Relaxed structures: P42/mnm CrO2(101) on Pmmn Cu3Al(100)

1 cell of CrO2(101) on 1 of Cu3Al(100), with [010] along [001]; the film is strained by +2.1% and −3.5% in the plane and +0.8% along its normal. The learned potential PET-MAD placed the film on the substrate, for up to three pairs of terminations. DFT then relaxed up to 6 Å on each side of the interface, with the rest of the substrate held and the rest of the film rigid, and the same atoms of each slab alone.

The interface (6 Al, 10 Cr, 18 Cu and 20 O atoms), relaxed in r2SCAN+rVV10:
54
Lattice="4.4982 0 0 0 5.0961 0 0 0 38.4" pbc="T T F"
Al 3.758 2.546 7.511
Cu 1.508 1.272 7.603
Cu 1.505 3.82 7.604
Cu 3.753 5.094 7.603
Al 0.734 0 9.667
Cu 2.978 1.283 9.677
Cu 0.72 2.546 9.681
Cu 2.976 3.812 9.675
Cu 1.504 1.27 11.747
Al 3.743 2.549 11.749
Cu 1.504 3.824 11.747
Cu 3.748 5.095 11.744
Al 0.711 0.005 13.836
Cu 2.97 1.268 13.831
Cu 0.746 2.547 13.822
Cu 2.971 3.828 13.825
Cu 1.514 1.241 15.923
Al 3.724 2.544 15.851
Cu 1.509 3.867 15.895
Cu 3.786 5.095 15.981
Cu 0.638 2.58 17.786
Cu 2.929 3.802 17.926
Cu 2.99 1.298 17.966
Al 0.598 0.05 18.382
O 1.591 1.189 19.417
O 1.26 3.807 19.396
Cr 0.354 2.37 20.478
Cr 2.577 4.906 20.485
O 4.01 0.783 21.049
O 3.417 3.327 21.055
O 1.224 2.184 22.072
O 1.708 4.734 22.081
Cr 0.332 0.68 22.835
Cr 2.596 3.227 22.836
O 3.441 1.697 23.538
O 3.985 4.245 23.539
O 1.198 0.595 24.517
O 1.726 3.14 24.515
Cr 2.588 1.617 25.246
Cr 0.339 4.165 25.246
O 3.476 0.141 25.988
O 3.95 2.689 25.988
O 1.7 1.541 26.955
O 1.227 4.089 26.955
Cr 2.588 0.066 27.696
Cr 0.339 2.614 27.696
O 3.95 1.139 28.438
O 3.476 3.687 28.438
O 1.227 2.538 29.405
O 1.7 5.086 29.405
Cr 0.339 1.063 30.146
Cr 2.588 3.611 30.146
O 3.476 2.136 30.888
O 3.95 4.684 30.888

The slab of Pmmn Cu3Al(100) alone (6 Al and 18 Cu atoms), relaxed in r2SCAN+rVV10:
24
Lattice="4.4982 0 0 0 5.0961 0 0 0 24" pbc="T T F"
Al 3.758 2.546 6.724
Cu 1.508 1.272 6.816
Cu 1.505 3.82 6.817
Cu 3.753 5.094 6.816
Al 0.734 0 8.88
Cu 2.978 1.283 8.89
Cu 0.72 2.546 8.893
Cu 2.976 3.812 8.888
Cu 1.504 1.27 10.96
Al 3.743 2.549 10.962
Cu 1.504 3.824 10.96
Cu 3.748 5.095 10.957
Cu 2.988 1.277 13.043
Cu 2.987 3.818 13.044
Al 0.744 5.095 13.031
Cu 0.756 2.548 13.052
Cu 3.766 0 15.104
Cu 1.512 1.261 15.131
Al 3.753 2.548 15.12
Cu 1.511 3.835 15.131
Cu 2.973 1.276 17.193
Cu 0.721 2.551 17.195
Cu 2.973 3.827 17.193
Al 0.71 0.003 17.304

The strained slab of P42/mnm CrO2(101) alone (10 Cr and 20 O atoms), relaxed in r2SCAN+rVV10:
30
Lattice="4.4982 0 0 0 5.0961 0 0 0 25.6" pbc="T T F"
O 1.567 1.345 7.29
O 1.133 3.891 7.289
Cr 0.38 2.449 8.034
Cr 2.317 4.997 8.034
O 3.855 0.865 8.624
O 3.339 3.413 8.623
O 1.068 2.337 9.686
O 1.63 4.886 9.686
Cr 0.178 0.801 10.373
Cr 2.519 3.349 10.373
O 3.313 1.808 11.095
O 3.882 4.356 11.095
O 1.071 0.728 12.072
O 1.626 3.276 12.073
Cr 2.473 1.743 12.8
Cr 0.224 4.291 12.8
O 3.361 0.268 13.541
O 3.834 2.816 13.541
O 1.585 1.667 14.509
O 1.112 4.215 14.509
Cr 2.473 0.192 15.25
Cr 0.224 2.74 15.25
O 3.834 1.265 15.991
O 3.361 3.813 15.991
O 1.585 0.117 16.959
O 1.112 2.665 16.959
Cr 0.224 1.19 17.7
Cr 2.473 3.738 17.7
O 3.361 2.263 18.441
O 3.834 4.811 18.441
